Relaxed crystal structures

YTaO4 (P2/c), relaxed in r2SCANh:
{"group": "P2/c", "cell": {"a": 5.108, "b": 5.449, "c": 5.294, "beta": 96.46}, "sites": [["Y", "2e", 0, 0.7665, 0.25], ["Ta", "2f", 0.5, 0.3055, 0.25], ["O", "4g", 0.2689, 0.4366, 0.4932], ["O", "4g", 0.2514, 0.0845, 0.0995]]}

YTiTaO6 (P312), relaxed in r2SCANh:
{"group": "P312", "cell": {"a": 5.154, "c": 4.835}, "sites": [["Y", "1a", 0, 0, 0], ["Ti", "1d", "1/3", "2/3", 0.5], ["Ta", "1f", "2/3", "1/3", 0.5], ["O", "6l", 0.3592, -0.0032, 0.2795]]}

YTiTaO6 (P3), relaxed in r2SCANh:
{"group": "P3", "cell": {"a": 5.155, "c": 4.834}, "sites": [["Y", "1a", 0, 0, 0], ["Ti", "1b", "1/3", "2/3", 0.5136], ["Ta", "1c", "2/3", "1/3", 0.4896], ["O", "3d", 0.3578, -0.0039, 0.2802], ["O", "3d", 0.0024, -0.3606, 0.7215]]}

YHfTaO6 (P312), relaxed in r2SCANh:
{"group": "P312", "cell": {"a": 5.33, "c": 4.791}, "sites": [["Y", "1a", 0, 0, 0], ["Hf", "1d", "1/3", "2/3", 0.5], ["Ta", "1f", "2/3", "1/3", 0.5], ["O", "6l", 0.3617, 0.0125, 0.2751]]}

YTiTaO6 (Cm), relaxed in r2SCANh:
{"group": "Cm", "cell": {"a": 9.877, "b": 3.78, "c": 6.993, "beta": 117.7}, "sites": [["Y", "2a", 0, 0, 0], ["Ti", "2a", 0.8052, 0, 0.3581], ["Ta", "2a", 0.1628, 0, 0.6022], ["O", "2a", 0.9636, 0, 0.294], ["O", "2a", 0.0045, 0, 0.6788], ["O", "2a", 0.6439, 0, 0.0942], ["O", "2a", 0.335, 0, 0.8723], ["O", "2a", 0.2685, 0, 0.3953], ["O", "2a", 0.6893, 0, 0.5579]]}

YTiTaO6 (P2/m), relaxed in r2SCANh:
{"group": "P2/m", "cell": {"a": 5.154, "b": 8.937, "c": 4.836, "beta": 89.99}, "sites": [["Y", "1a", 0, 0, 0], ["Y", "1e", 0.5, 0.5, 0], ["Ti", "2k", 0, 0.3399, 0.5], ["Ta", "2l", 0.5, 0.1725, 0.5], ["O", "2m", 0.3635, 0, 0.2754], ["O", "2n", 0.8581, 0.5, 0.2857], ["O", "4o", 0.8214, 0.1815, 0.2807], ["O", "4o", 0.3174, 0.3212, 0.2772]]}

YTiTaO6 (P-3), relaxed in r2SCANh:
{"group": "P-3", "cell": {"a": 5.155, "c": 9.665}, "sites": [["Y", "1a", 0, 0, 0], ["Y", "1b", 0, 0, 0.5], ["Ti", "2d", "1/3", "2/3", 0.2557], ["Ta", "2d", "1/3", "2/3", 0.7545], ["O", "6g", 0.3584, -0.0039, 0.1398], ["O", "6g", 0.0028, -0.36, 0.3605]]}

YBeTaO5 (C2/c), relaxed in r2SCANh:
{"group": "C2/c", "cell": {"a": 6.395, "b": 8.619, "c": 7.138, "beta": 112.83}, "sites": [["Y", "4e", 0, 0.1545, 0.25], ["Ta", "4b", 0.5, 0, 0.5], ["Be", "4e", 0, 0.1833, 0.75], ["O", "4e", 0.5, 0.0872, 0.75], ["O", "8f", 0.1789, 0.0613, 0.9149], ["O", "8f", 0.3888, 0.2067, 0.3771]]}

YTiTaO6 (P21/c), relaxed in r2SCANh:
{"group": "P2_1/c", "cell": {"a": 5.175, "b": 14.596, "c": 5.56, "beta": 90.39}, "sites": [["Y", "4e", 0.2462, 0.0002, 0.2324], ["Ti", "4e", 0.1833, 0.6647, 0.1869], ["Ta", "4e", 0.3216, 0.1691, 0.6772], ["O", "4e", 0.0335, 0.0928, 0.5596], ["O", "4e", 0.0841, 0.5872, 0.4095], ["O", "4e", 0.1483, 0.2395, 0.3658], ["O", "4e", 0.3564, 0.7419, 0.8616], ["O", "4e", 0.4156, 0.0852, 0.9083], ["O", "4e", 0.466, 0.5934, 0.0664]]}
